Relaxed point defects in Zr2ON2 (C2/m)

Each is one defect in a periodic cell, named by the atoms that it adds and removes. Nearby atoms may have rearranged, and its site needn't be the most stable one. Unless it was free, the lattice is the bulk crystal's, which may come from another functional.

One interstitial C atom (CN30O15Zr30, charge +4), loosely relaxed in r2SCAN:
76
Lattice="5.353 1.648 8.105 1.4864 6.592 -8.0986 -6.8394 8.24 -0.0064" pbc="T T T"
Zr -2.865 11.538 -7.016
Zr 0.569 8.194 -6.398
N -4.006 13.048 -5.66
N 0.585 6.418 -5.323
N 0.571 9.944 -5.31
O -1.521 8.201 -5.207
O -1.722 11.537 -5.086
Zr 2.583 6.541 -4.264
C 0.751 3.315 -4.056
Zr -3.463 11.555 -4.013
Zr -0.929 6.52 -3.858
Zr -0.923 9.796 -3.817
Zr -0.956 13.319 -3.809
O 3.432 8.232 -3.074
O -3.236 9.744 -3.086
O -3.231 13.326 -3.027
N 1.261 3.315 -2.93
N 1.033 6.556 -2.756
N 0.958 9.851 -2.751
N -1.335 4.917 -2.41
N -1.262 8.127 -2.366
N -1.38 11.538 -2.413
N -1.171 14.921 -2.314
Zr 0.752 11.541 -1.568
Zr 0.736 8.206 -1.547
Zr 0.509 1.608 -1.37
Zr 0.63 5.039 -1.444
Zr -2.551 6.619 -1.121
Zr 4.33 8.227 -1.094
Zr -2.43 9.903 -1.037
Zr -2.378 13.223 -0.985
N -4.438 9.894 -0.355
N 2.439 4.97 -0.336
N 2.397 11.535 -0.252
N -4.495 6.624 -0.179
N 2.404 8.29 -0.242
O 0.004 0.024 -0.003
O 0.061 3.391 -0.025
O 0.11 6.552 0.003
O -0.098 9.969 -0.012
O -0.057 13.129 0.014
N -2.387 4.988 0.244
N -2.394 8.232 0.236
N 4.502 9.899 0.179
N -2.427 11.551 0.331
N 4.451 6.629 0.35
Zr 2.394 3.301 0.981
Zr 2.445 6.619 1.03
Zr -4.316 8.297 1.09
Zr 2.562 9.906 1.117
Zr -0.62 11.484 1.438
Zr -0.492 14.913 1.358
Zr -0.725 8.316 1.539
Zr -0.741 4.98 1.562
N 1.185 1.6 2.307
N 1.388 4.983 2.405
N 1.273 8.394 2.36
N 1.349 11.599 2.402
N -0.947 6.671 2.744
N -1.021 9.966 2.749
N -1.25 13.205 2.918
O 3.242 3.198 3.026
O 3.247 6.778 3.081
O -3.42 8.289 3.068
Zr 0.969 3.202 3.801
Zr 0.936 6.723 3.808
Zr 0.943 10 3.852
Zr 3.478 4.971 4.013
Zr -2.571 9.979 4.259
O 1.735 4.984 5.08
O 1.532 8.318 5.205
N -0.559 6.576 5.302
N -0.572 10.101 5.315
N 4.014 3.468 5.66
Zr -0.556 8.326 6.392
Zr 2.877 4.982 7.013

One interstitial C atom (CN30O15Zr30, charge +3, atomic moments summing to 0.7 μB), loosely relaxed in r2SCAN:
76
Lattice="5.353 1.648 8.105 1.4864 6.592 -8.0986 -6.8394 8.24 -0.0064" pbc="T T T"
Zr -2.918 11.549 -7.044
Zr 0.738 8.243 -6.508
N -4.005 13.139 -5.715
N 0.53 6.532 -5.353
N 0.535 9.884 -5.308
O -1.782 11.54 -5.07
O -1.872 8.215 -5.027
Zr 2.566 6.575 -4.265
C -5.846 11.573 -4.272
Zr -3.575 11.559 -4.037
Zr -1.011 6.573 -3.877
Zr -0.957 9.812 -3.813
Zr -0.96 13.283 -3.812
O 3.431 8.231 -3.077
O -3.302 9.785 -3.052
N 0.959 3.336 -2.971
O -3.278 13.325 -3.044
N 1.001 6.556 -2.779
N 0.984 9.883 -2.761
N -1.367 11.542 -2.389
N -1.353 4.966 -2.349
N -1.256 8.178 -2.34
N -1.184 14.897 -2.312
Zr 0.751 8.22 -1.568
Zr 0.711 11.541 -1.551
Zr 0.63 5.04 -1.457
Zr -6.211 9.863 -1.478
Zr -2.517 6.61 -1.104
Zr 4.35 8.25 -1.076
Zr -2.419 9.906 -1.025
Zr -2.404 13.227 -1.008
N 2.427 4.959 -0.333
N 2.402 8.262 -0.254
N -4.422 9.919 -0.323
N 2.386 11.526 -0.273
N -4.465 6.637 -0.225
O 0.014 0.042 -0.025
O -0.016 3.33 -0.044
O 0.039 6.553 -0.029
O -0.086 9.961 -0.004
O 0.014 13.175 0.015
N -2.433 4.975 0.266
N 4.445 6.619 0.332
N -2.392 8.242 0.252
N 4.442 9.889 0.279
N -2.407 11.572 0.325
Zr 2.442 3.322 1.037
Zr 2.451 6.604 1.055
Zr -4.316 8.288 1.082
Zr 2.515 9.89 1.108
Zr -0.549 14.931 1.388
Zr -0.633 11.501 1.482
Zr -0.773 4.967 1.585
Zr -0.726 8.29 1.555
N 1.277 1.63 2.302
N 1.274 4.961 2.298
N 1.276 8.316 2.322
N 1.339 11.598 2.371
N -0.962 6.648 2.765
N -1.001 9.952 2.757
N -1.271 13.241 2.795
O 3.276 3.289 3.107
O 3.249 6.675 3.13
O -3.396 8.279 3.076
Zr 1.032 3.272 3.813
Zr 1.009 6.651 3.8
Zr 1.036 9.951 3.834
Zr 3.847 4.973 4.259
Zr -2.577 9.935 4.252
O 1.872 4.963 5.001
O 1.673 8.285 5.141
N -0.518 6.56 5.3
N -0.533 10.04 5.285
N 4.002 3.354 5.779
Zr -0.583 8.293 6.405
Zr 2.862 4.959 7.097

One interstitial C atom (CN60O30Zr60), relaxed in r2SCAN:
151
Lattice="-5.353 8.24 -8.105 -5.353 -8.24 -8.105 -13.6787 0 -0.0128" pbc="T T T"
N -19.949 0.006 -15.951
Zr -21.902 0.013 -15.158
Zr -18.283 -0.009 -14.653
N -9.413 -1.638 -13.871
N -16.268 -0.013 -13.906
N -9.363 1.632 -13.908
N -18.537 -1.66 -13.441
N -11.695 0.026 -13.432
N -18.535 1.648 -13.442
O -14.148 -1.639 -13.146
O -20.96 -0.012 -13.136
O -14.21 1.619 -13.127
Zr -9.634 -3.3 -12.352
Zr -16.475 -1.655 -12.384
Zr -9.626 -0.005 -12.361
Zr -16.499 1.634 -12.389
Zr -9.424 3.289 -12.395
Zr -13.268 -3.301 -11.978
Zr -20.102 -1.656 -11.965
Zr -13.276 -0.007 -11.966
Zr -20.078 1.633 -11.954
Zr -13.47 3.289 -11.934
O -8.754 -4.946 -11.184
O -15.581 -3.298 -11.234
O -8.75 -1.641 -11.185
O -15.618 -0.013 -11.21
O -8.684 1.615 -11.204
O -15.615 3.306 -11.196
O -8.686 4.953 -11.205
N -11.231 3.241 -11.02
N -18.041 -4.952 -10.907
N -11.201 -3.282 -10.896
N -18.039 -1.66 -10.91
N -11.206 0.014 -10.894
N -18.041 1.646 -10.899
N -18.048 4.946 -10.895
N -13.487 -4.942 -10.457
N -13.49 -1.641 -10.459
N -20.334 -3.301 -10.43
N -20.308 -0.014 -10.438
N -13.54 1.628 -10.421
N -20.319 3.295 -10.45
N -13.564 4.953 -10.337
Zr -18.322 -6.598 -9.682
Zr -11.477 -4.922 -9.68
Zr -18.312 -3.306 -9.689
Zr -11.478 -1.634 -9.673
Zr -18.295 -0.012 -9.692
Zr -11.515 1.659 -9.688
Zr -18.313 3.294 -9.671
Zr -11.508 5.014 -9.72
Zr -18.308 6.598 -9.674
Zr -14.659 -6.596 -9.2
Zr -7.814 -4.942 -9.154
Zr -14.649 -3.287 -9.206
Zr -7.81 -1.652 -9.163
Zr -14.678 0.012 -9.184
Zr -7.814 1.647 -9.173
Zr -7.809 4.951 -9.172
Zr -14.673 6.585 -9.192
Zr -14.67 3.316 -9.12
N -16.599 -3.279 -8.451
N -16.614 -6.595 -8.423
N -9.779 -4.937 -8.388
N -9.776 -1.646 -8.393
N -16.63 0.006 -8.392
N -9.792 1.654 -8.423
N -16.634 3.303 -8.375
N -9.804 4.943 -8.447
N -16.63 6.597 -8.383
O -5.358 -8.219 -8.087
O -12.193 -6.573 -8.106
O -19.015 -4.939 -8.1
O -12.183 -3.29 -8.119
O -5.359 -1.675 -8.101
O -12.19 0.018 -8.135
O -19.034 1.663 -8.127
O -12.208 3.296 -8.139
O -5.365 4.952 -8.103
O -12.186 6.568 -8.132
N -14.593 -4.937 -7.861
N -14.593 -1.644 -7.855
N -7.753 -6.583 -7.803
N -7.748 -3.297 -7.788
N -7.76 0.007 -7.837
N -14.613 1.642 -7.814
N -7.768 3.303 -7.837
N -14.627 4.957 -7.785
N -7.772 6.594 -7.833
Zr -9.731 -6.59 -7.052
Zr -16.555 -4.923 -7.117
Zr -9.738 -3.288 -7.054
Zr -9.722 0.009 -7.053
Zr -9.735 3.301 -7.077
Zr -9.74 6.589 -7.07
Zr -16.545 -1.653 -7.043
Zr -16.569 1.645 -7.038
Zr -16.576 4.955 -7.032
Zr -12.912 -4.944 -6.566
Zr -12.918 -1.638 -6.558
Zr -6.041 0.058 -6.57
Zr -12.906 1.647 -6.554
Zr -12.901 4.938 -6.566
Zr -6.038 -6.566 -6.526
Zr -6.024 -3.213 -6.55
Zr -6.072 3.322 -6.543
Zr -6.072 6.615 -6.548
N -3.977 -3.281 -5.884
N -10.905 -4.946 -5.788
N -10.907 -1.637 -5.802
N -4.044 -0.004 -5.779
N -10.887 1.65 -5.804
N -4.063 3.298 -5.767
N -10.884 4.939 -5.811
N -6.344 -1.578 -5.367
N -13.174 -3.293 -5.34
N -13.184 0.007 -5.332
N -6.343 1.665 -5.329
N -13.183 3.298 -5.336
N -6.347 4.964 -5.328
N -6.31 -4.96 -5.208
O -15.608 -4.935 -5.042
O -8.861 -3.288 -5.013
O -15.605 -1.65 -5.033
O -8.797 -0.022 -5.024
O -15.64 1.653 -5.015
O -8.792 3.294 -5.042
O -15.651 4.942 -5.002
Zr -11.15 -3.281 -4.279
Zr -4.328 -1.723 -4.251
Zr -11.112 -0.002 -4.269
Zr -11.115 3.293 -4.279
Zr -4.279 1.629 -4.245
C -6.089 -4.07 -4.047
Zr -14.719 -3.28 -3.852
Zr -7.871 -1.715 -3.873
Zr -14.761 -0.003 -3.862
Zr -7.916 1.632 -3.872
Zr -14.757 3.293 -3.858
O -10.26 -1.65 -3.101
O -3.392 -0.023 -3.097
O -10.233 1.653 -3.119
N -5.854 -1.561 -2.763
N -12.686 0.002 -2.797
N -5.852 1.663 -2.789
N -14.965 -1.637 -2.33
N -8.154 -0.001 -2.339
N -14.986 1.651 -2.329
Zr -6.157 0.055 -1.545
Zr -2.472 0.009 -1.068
N -4.433 0.01 -0.285

One interstitial C atom (CN60O30Zr60, charge +1, atomic moments summing to 0.7 μB), relaxed in r2SCAN:
151
Lattice="-5.353 8.24 -8.105 -5.353 -8.24 -8.105 -13.6787 0 -0.0128" pbc="T T T"
O -10.709 0.025 -16.18
N -19.95 0.003 -15.955
Zr -21.9 0.007 -15.155
Zr -18.283 -0.021 -14.658
N -9.414 -1.641 -13.866
N -16.269 -0.02 -13.908
N -9.373 1.651 -13.889
N -18.537 -1.667 -13.443
N -11.693 0.016 -13.429
N -18.53 1.64 -13.445
O -14.146 -1.643 -13.146
O -20.963 -0.01 -13.133
O -14.207 1.612 -13.132
Zr -16.471 -1.66 -12.384
Zr -9.632 -0.015 -12.356
Zr -16.522 1.617 -12.395
Zr -9.299 3.262 -12.379
Zr -9.633 -3.306 -12.348
C -11.422 4.034 -12.126
Zr -13.269 -3.306 -11.98
Zr -20.102 -1.662 -11.968
Zr -13.271 -0.02 -11.961
Zr -20.052 1.616 -11.942
Zr -13.582 3.26 -11.945
O -8.754 -4.95 -11.183
O -15.583 -3.302 -11.233
O -8.749 -1.645 -11.183
O -15.612 -0.011 -11.21
O -8.672 1.605 -11.199
O -15.627 3.299 -11.199
O -8.696 4.957 -11.197
N -11.196 3.185 -11.024
N -18.042 -4.956 -10.909
N -11.202 -3.292 -10.896
N -18.036 -1.662 -10.912
N -11.208 -0.007 -10.886
N -18.043 1.64 -10.89
N -18.046 4.945 -10.887
N -13.489 -4.945 -10.453
N -13.492 -1.647 -10.458
N -20.32 3.292 -10.45
N -20.333 -3.305 -10.428
N -20.303 -0.023 -10.434
N -13.536 1.64 -10.432
N -13.543 4.94 -10.367
Zr -11.49 4.995 -9.753
Zr -18.323 -6.599 -9.683
Zr -11.478 -4.934 -9.681
Zr -18.31 -3.309 -9.696
Zr -11.481 -1.657 -9.667
Zr -18.293 -0.024 -9.683
Zr -11.516 1.613 -9.655
Zr -18.314 3.291 -9.658
Zr -18.305 6.599 -9.667
Zr -14.662 -6.597 -9.202
Zr -7.818 -4.946 -9.158
Zr -14.651 -3.292 -9.207
Zr -7.811 -1.659 -9.163
Zr -14.683 0.003 -9.181
Zr -7.797 1.64 -9.158
Zr -7.805 4.948 -9.166
Zr -14.674 6.583 -9.189
Zr -14.655 3.309 -9.099
N -9.804 4.935 -8.452
N -16.617 -6.602 -8.418
N -9.781 -4.941 -8.39
N -16.603 -3.277 -8.447
N -9.777 -1.649 -8.39
N -16.63 0 -8.381
N -9.783 1.649 -8.426
N -16.626 3.297 -8.373
N -16.629 6.595 -8.375
O -12.188 -6.578 -8.104
O -19.004 -4.942 -8.089
O -12.181 -3.297 -8.114
O -5.357 -1.681 -8.097
O -12.193 0.016 -8.136
O -5.362 1.655 -8.11
O -12.219 3.287 -8.148
O -5.361 4.947 -8.098
O -12.186 6.563 -8.142
N -14.599 -4.94 -7.859
N -14.59 -1.648 -7.857
N -7.756 -6.584 -7.795
N -7.751 -3.306 -7.787
N -7.759 -0.003 -7.83
N -14.61 1.633 -7.813
N -7.766 3.3 -7.832
N -14.623 4.957 -7.791
N -7.771 6.591 -7.832
Zr -9.744 -6.596 -7.062
Zr -16.568 -4.924 -7.135
Zr -9.742 -3.292 -7.056
Zr -9.731 3.298 -7.075
Zr -9.74 6.582 -7.074
Zr -16.538 -1.657 -7.035
Zr -9.721 0.005 -7.05
Zr -16.567 1.643 -7.031
Zr -16.575 4.949 -7.028
Zr -12.911 -4.948 -6.572
Zr -6.02 -3.217 -6.567
Zr -12.922 -1.637 -6.554
Zr -6.045 0.047 -6.562
Zr -12.89 4.936 -6.575
Zr -6.046 -6.596 -6.535
Zr -12.907 1.649 -6.544
Zr -6.072 3.312 -6.535
Zr -6.072 6.6 -6.546
N -3.983 -3.292 -5.854
N -10.901 -4.952 -5.783
N -10.909 -1.638 -5.8
N -4.045 -0.013 -5.771
N -10.886 1.648 -5.808
N -4.062 3.292 -5.766
N -10.878 4.936 -5.814
N -6.345 -1.601 -5.36
N -13.168 -3.296 -5.338
N -13.18 0.006 -5.326
N -6.343 1.656 -5.324
N -13.181 3.302 -5.336
N -6.345 4.957 -5.324
N -6.337 -4.957 -5.191
O -15.588 -4.939 -5.035
O -8.855 -3.288 -5.008
O -15.587 -1.654 -5.034
O -8.797 -0.02 -5.023
O -15.635 1.649 -5.014
O -8.79 3.291 -5.041
O -15.652 4.938 -5.002
Zr -11.163 -3.275 -4.283
Zr -4.324 -1.703 -4.253
Zr -11.116 0 -4.266
Zr -11.114 3.29 -4.279
Zr -4.279 1.63 -4.24
Zr -7.888 -1.682 -3.872
Zr -14.757 -0.003 -3.86
Zr -7.916 1.639 -3.87
Zr -14.756 3.29 -3.86
Zr -14.697 -3.273 -3.842
O -10.263 -1.653 -3.098
O -3.389 -0.026 -3.096
O -10.236 1.651 -3.119
N -5.86 -1.562 -2.777
N -12.687 -0.001 -2.793
N -5.852 1.655 -2.788
N -14.96 -1.639 -2.326
N -8.156 -0.002 -2.342
N -14.987 1.649 -2.322
Zr -6.157 0.043 -1.543
Zr -2.47 0.006 -1.067
N -4.431 0.004 -0.29

One interstitial S atom (N30O15SZr30, charge -2), loosely relaxed in r2SCAN:
76
Lattice="5.353 1.648 8.105 1.4864 6.592 -8.0986 -6.8394 8.24 -0.0064" pbc="T T T"
Zr -2.893 11.581 -7.011
Zr 0.702 8.148 -6.533
N -4.057 13.181 -5.812
N 0.544 9.9 -5.378
N 0.404 6.562 -5.341
O -1.875 8.225 -5.144
O -1.862 11.574 -5.055
Zr 2.434 6.549 -4.24
S 0.725 3.984 -4.032
Zr -3.767 11.539 -4.014
Zr -0.963 9.84 -3.855
Zr -1.065 6.571 -3.785
Zr -0.944 13.232 -3.837
O -3.09 9.682 -3.359
O -3.212 13.387 -3.124
O 3.416 8.187 -3.01
N 0.99 6.629 -2.705
N 0.976 9.867 -2.749
N -1.29 11.562 -2.476
N -1.317 5 -2.26
N -1.273 8.2 -2.332
N -1.225 14.9 -2.327
N -4.669 11.21 -2.126
Zr 0.846 4.82 -1.643
Zr 0.724 11.527 -1.555
Zr 0.68 8.218 -1.471
Zr -6.112 9.908 -1.44
Zr -2.827 9.903 -1.238
Zr -2.486 6.62 -1.074
Zr 4.369 8.319 -1.079
Zr -2.409 13.244 -1.08
N -4.423 6.632 -0.262
N 2.424 8.298 -0.255
N 2.43 11.634 -0.313
O -0.118 3.431 -0.177
N 2.466 5.021 -0.239
N -2.314 11.419 -0.031
O -0.074 13.235 -0.012
O 0.092 6.645 0.081
N -4.532 9.893 0.055
O 0.171 9.964 0.08
N 4.459 6.72 0.247
N -2.395 8.301 0.203
N 4.425 9.964 0.224
N -2.392 5.022 0.344
Zr 2.449 9.964 1.027
Zr 2.483 6.669 1.059
Zr 2.775 3.422 1.157
Zr -4.319 8.216 1.183
Zr -0.733 11.515 1.447
Zr -0.609 4.943 1.467
Zr -0.824 8.259 1.586
Zr 5.995 6.447 1.668
N 4.677 4.644 2.063
N 1.208 8.32 2.324
N 1.233 11.659 2.321
N 1.417 4.937 2.377
N 1.16 1.518 2.46
N -0.913 6.556 2.769
N -1.021 9.967 2.78
O -3.208 8.25 3.001
O 3.211 6.781 3.137
O 3.122 3.035 3.246
Zr 0.983 3.186 3.817
Zr 1.018 6.664 3.837
Zr 1.031 9.92 3.772
Zr 3.749 4.901 3.964
Zr -2.498 9.913 4.323
O 1.866 4.969 5.03
O 1.918 8.294 5.025
N -0.494 6.637 5.354
N -0.417 9.952 5.368
N 4.134 3.416 5.705
Zr -0.742 8.299 6.59
Zr 2.978 5.046 7.028
O 5.296 1.727 8.067

One interstitial S atom (N30O15SZr30), loosely relaxed in r2SCAN:
76
Lattice="5.353 1.648 8.105 1.4864 6.592 -8.0986 -6.8394 8.24 -0.0064" pbc="T T T"
O 1.473 6.597 -8.085
Zr -2.878 11.545 -7.035
Zr 0.76 8.235 -6.566
N -4.085 13.16 -5.796
N 0.472 9.882 -5.359
N 0.472 6.599 -5.343
O -1.946 8.253 -4.992
O -2.001 11.54 -4.998
Zr 2.529 6.58 -4.31
Zr -4.304 11.521 -4.265
Zr -1.072 6.58 -3.85
Zr -1.068 9.901 -3.865
Zr -1.203 13.185 -3.793
O -3.391 9.859 -3.09
O -3.412 13.156 -3.093
O 3.303 8.251 -3.041
N 0.976 9.951 -2.858
N 0.973 3.266 -2.787
N 0.979 6.521 -2.845
N -1.304 4.924 -2.317
N -1.225 8.243 -2.307
N -1.327 11.543 -2.311
N -1.405 14.848 -2.257
Zr 0.873 8.234 -1.754
Zr 0.718 4.916 -1.572
Zr 0.711 11.54 -1.56
Zr -6.154 9.876 -1.543
Zr -2.47 6.586 -1.072
Zr 4.323 8.234 -1.053
Zr -2.475 9.904 -1.081
Zr -2.487 13.193 -1.033
N 2.402 4.939 -0.286
N -4.428 6.603 -0.296
N 2.36 8.253 -0.291
N -4.425 9.879 -0.292
N 2.404 11.553 -0.277
O 0.015 6.547 -0.086
O -0.004 9.959 -0.069
O -0.003 3.292 0.004
O -0.053 13.224 0.005
N -2.414 4.955 0.275
N 4.396 6.609 0.316
N -2.399 8.24 0.319
N 4.417 9.893 0.272
N -2.421 11.525 0.294
Zr 2.466 3.292 1.058
Zr 2.482 6.59 1.1
Zr -4.38 8.243 1.055
Zr -0.454 8.256 1.082
Zr 2.509 9.903 1.1
Zr -0.69 4.923 1.529
Zr -0.693 11.555 1.549
Zr 6.101 6.588 1.561
N 1.438 8.247 2.23
N 1.27 1.668 2.305
N 1.317 4.955 2.301
N 1.317 11.537 2.315
N -0.992 10.036 2.845
N -1.01 13.192 2.777
N -0.979 6.441 2.862
O 3.332 3.285 3.119
O 3.393 6.572 3.119
O -3.65 8.249 3.127
S -0.944 8.195 3.311
Zr 1.058 3.323 3.797
Zr 1.093 6.61 3.885
Zr 1.077 9.875 3.872
Zr 4.281 4.919 4.256
Zr -2.65 9.876 4.287
O 1.934 4.966 5.015
O 2.011 8.251 4.999
N -0.498 6.596 5.399
N -0.506 9.905 5.383
N 4.011 3.275 5.782
Zr -0.828 8.242 6.584
Zr 2.862 4.951 7.024

One interstitial S atom (N30O15SZr30, charge +2), loosely relaxed in r2SCAN:
76
Lattice="5.353 1.648 8.105 1.4864 6.592 -8.0986 -6.8394 8.24 -0.0064" pbc="T T T"
Zr -2.881 11.558 -7.088
Zr 0.758 8.234 -6.529
N -3.904 13.183 -5.845
N 0.535 6.491 -5.427
N 0.494 9.841 -5.283
O -1.916 8.164 -5.001
O -1.87 11.51 -5.009
Zr 2.588 6.517 -4.268
Zr -3.895 11.516 -4.254
S 0.762 4.429 -4.075
Zr -0.99 6.508 -3.873
Zr -1.036 9.809 -3.799
Zr -1.016 13.209 -3.799
O 3.443 8.193 -3.085
O -3.303 9.859 -3.093
O -3.23 13.206 -3.108
N 1.023 3.401 -2.797
N 0.987 9.85 -2.761
N 1.013 6.53 -2.718
N -1.431 4.983 -2.268
N -1.283 8.16 -2.335
N -1.292 11.51 -2.297
N -1.168 14.869 -2.323
Zr -6.158 9.921 -1.565
Zr 0.73 8.226 -1.546
Zr 0.719 11.511 -1.543
Zr 0.558 5.044 -1.29
Zr -2.519 6.613 -1.116
Zr 4.363 8.247 -1.088
Zr -2.44 9.916 -1.036
Zr -2.439 13.187 -1.049
N 2.418 4.952 -0.306
N -4.46 6.634 -0.282
N 2.415 8.236 -0.262
N -4.428 9.926 -0.322
N 2.425 11.523 -0.276
O -6.815 8.307 -0.074
O -0.051 3.322 -0.008
O 0.032 6.599 0.044
O -0.026 9.928 0.021
O 0.059 13.158 0.013
N -2.416 4.984 0.293
N 4.454 6.595 0.296
N -2.393 8.252 0.256
N 4.442 9.87 0.284
N -2.403 11.568 0.323
Zr 2.452 3.304 1.051
Zr 2.474 6.601 1.067
Zr -4.309 8.271 1.084
Zr 2.503 9.878 1.087
Zr -0.485 14.925 1.206
Zr -0.726 8.281 1.549
Zr -0.666 11.555 1.544
Zr -0.813 4.943 1.659
N 1.291 1.623 2.31
N 1.243 4.923 2.31
N 1.28 8.277 2.326
N 1.352 11.557 2.337
N -0.991 6.642 2.783
N -0.99 9.943 2.755
N -1.011 13.276 2.774
O 3.322 3.286 3.09
O 3.248 6.622 3.128
O -3.405 8.268 3.085
Zr 1.029 3.239 3.831
Zr 1.01 6.603 3.8
Zr 1.071 9.914 3.817
Zr -2.555 9.895 4.245
Zr 3.923 4.924 4.262
O 1.915 4.926 4.996
O 1.625 8.266 5.138
N -0.511 6.511 5.285
N -0.509 10.041 5.251
N 4.015 3.325 5.773
Zr -0.537 8.279 6.329
Zr 2.882 4.959 7.09

One interstitial S atom (N30O15SZr30, charge +4), loosely relaxed in r2SCAN:
76
Lattice="5.353 1.648 8.105 1.4864 6.592 -8.0986 -6.8394 8.24 -0.0064" pbc="T T T"
Zr -3.106 11.569 -7.072
Zr 0.775 8.224 -6.535
N -4.127 13.174 -5.778
N 0.528 9.935 -5.369
N 0.52 6.597 -5.331
O -1.876 8.253 -5.007
O -2.052 11.516 -4.919
Zr 2.57 6.598 -4.248
Zr -4.281 11.528 -4.236
Zr -0.999 6.607 -3.911
Zr -1.069 9.918 -3.918
Zr -1.189 13.189 -3.794
O -3.391 9.87 -3.075
O -3.431 13.175 -3.053
O 3.356 8.264 -3.038
N 0.98 3.291 -2.774
N 0.984 6.591 -2.81
N 0.968 9.919 -2.826
N -1.303 11.532 -2.277
N -1.331 14.828 -2.306
N -1.318 4.981 -2.241
N -1.299 8.235 -2.238
Zr 0.769 4.959 -1.583
Zr 0.803 8.251 -1.62
Zr -6.08 9.865 -1.573
Zr 0.763 11.559 -1.615
Zr -2.503 6.61 -1.317
Zr 4.344 8.243 -1.103
Zr -2.389 9.914 -1.133
Zr -2.517 13.177 -1.051
N -4.459 6.584 -0.419
N -4.337 9.853 -0.291
N 2.502 11.577 -0.302
N 2.384 4.872 -0.202
N 2.402 8.299 -0.236
O -0.139 3.34 -0.057
O -0.056 9.867 -0.054
O -6.705 8.257 0.048
O 0.13 13.167 0.04
O 0.232 6.591 0.056
N 4.41 6.593 0.26
N 4.478 9.88 0.27
N -2.357 11.525 0.267
N -2.377 5.243 0.457
N -2.38 7.945 0.452
Zr -4.595 8.2 1.02
Zr 2.602 3.221 1.103
Zr 2.455 6.605 1.059
Zr 2.579 9.949 1.068
Zr -0.422 4.824 1.439
S -2.566 6.596 1.382
Zr -0.418 8.369 1.408
Zr 6.063 6.575 1.582
Zr -0.702 11.547 1.555
N 1.307 1.665 2.308
N 1.315 11.523 2.306
N -1.384 6.597 2.448
N 1.347 8.172 2.409
N 1.34 5.021 2.458
N -0.966 9.837 2.723
N -0.98 13.153 2.789
O 3.442 3.282 3.113
O 3.503 6.586 3.138
O -3.557 8.263 3.176
Zr 1.05 9.903 3.828
Zr 1.071 3.293 3.864
Zr 1.293 6.561 3.976
Zr -2.543 9.868 4.209
Zr 4.336 4.911 4.258
O 1.983 8.289 4.949
O 2.016 4.922 5.082
N -0.538 6.583 5.122
N -0.514 9.89 5.277
N 4.067 3.283 5.814
Zr -0.792 8.225 6.461
Zr 3 4.921 7.038

One interstitial S atom (N30O15SZr30, charge -1, atomic moments summing to 0.7 μB), loosely relaxed in r2SCAN:
76
Lattice="5.353 1.648 8.105 1.4864 6.592 -8.0986 -6.8394 8.24 -0.0064" pbc="T T T"
Zr -2.884 11.534 -7.087
Zr 0.762 8.245 -6.579
N -4.06 13.192 -5.774
N 0.455 9.913 -5.365
N 0.497 6.604 -5.343
O -1.97 8.236 -5.042
O -2.158 11.329 -4.854
Zr 2.566 6.615 -4.272
Zr -4.275 11.523 -4.288
Zr -1.043 6.595 -3.87
Zr -1.074 9.855 -3.869
Zr -1.061 13.183 -3.735
O -3.516 9.831 -3.052
O -3.422 13.184 -3.069
O 3.356 8.305 -3.014
N 0.988 3.296 -2.793
N 0.998 6.592 -2.795
N 0.977 9.925 -2.799
N -1.269 4.947 -2.411
N -1.255 8.235 -2.397
N -1.309 11.554 -2.306
N -1.315 14.829 -2.283
Zr 0.709 4.939 -1.589
Zr 0.747 8.253 -1.606
Zr -6.097 9.882 -1.593
Zr 0.697 11.532 -1.517
Zr -2.438 6.604 -1.115
Zr 4.341 8.225 -1.063
Zr -2.551 9.966 -1.146
Zr -2.529 13.203 -1.067
N 2.378 4.965 -0.28
N -4.404 6.615 -0.314
N 2.393 8.214 -0.271
N -4.472 9.924 -0.267
N 2.392 11.499 -0.284
O 0.024 3.304 0.003
O -0.037 6.596 -0.027
O -6.809 8.237 0.006
O 0.066 9.879 0.04
N -2.391 4.821 0.058
N -2.38 8.388 0.074
O 0.084 13.196 0.066
N 4.424 6.585 0.297
N 4.412 9.852 0.269
N -2.43 11.573 0.267
Zr -4.339 8.252 1.038
Zr 2.443 3.317 1.075
Zr 2.463 6.59 1.081
Zr 2.433 9.873 1.066
Zr -0.718 4.941 1.486
Zr -0.706 8.231 1.489
Zr 6.135 6.587 1.563
Zr -0.753 11.514 1.558
S -2.521 6.583 1.935
N 1.262 1.696 2.324
N 1.305 4.936 2.305
N 1.308 8.236 2.318
N 1.245 11.491 2.314
N -1.038 9.838 2.749
N -0.995 13.178 2.769
N -0.77 6.579 2.981
O 3.402 3.301 3.079
O 3.39 6.588 3.067
O -3.638 8.436 3.257
Zr 1.032 3.307 3.823
Zr 1.033 9.876 3.823
Zr 1.157 6.596 3.903
Zr 4.302 4.947 4.25
Zr -2.574 9.91 4.258
O 1.973 4.924 4.977
O 1.982 8.256 5.01
N -0.518 9.865 5.3
N -0.449 6.597 5.42
N 4.075 3.285 5.769
Zr -0.779 8.254 6.577
Zr 2.836 4.864 6.972
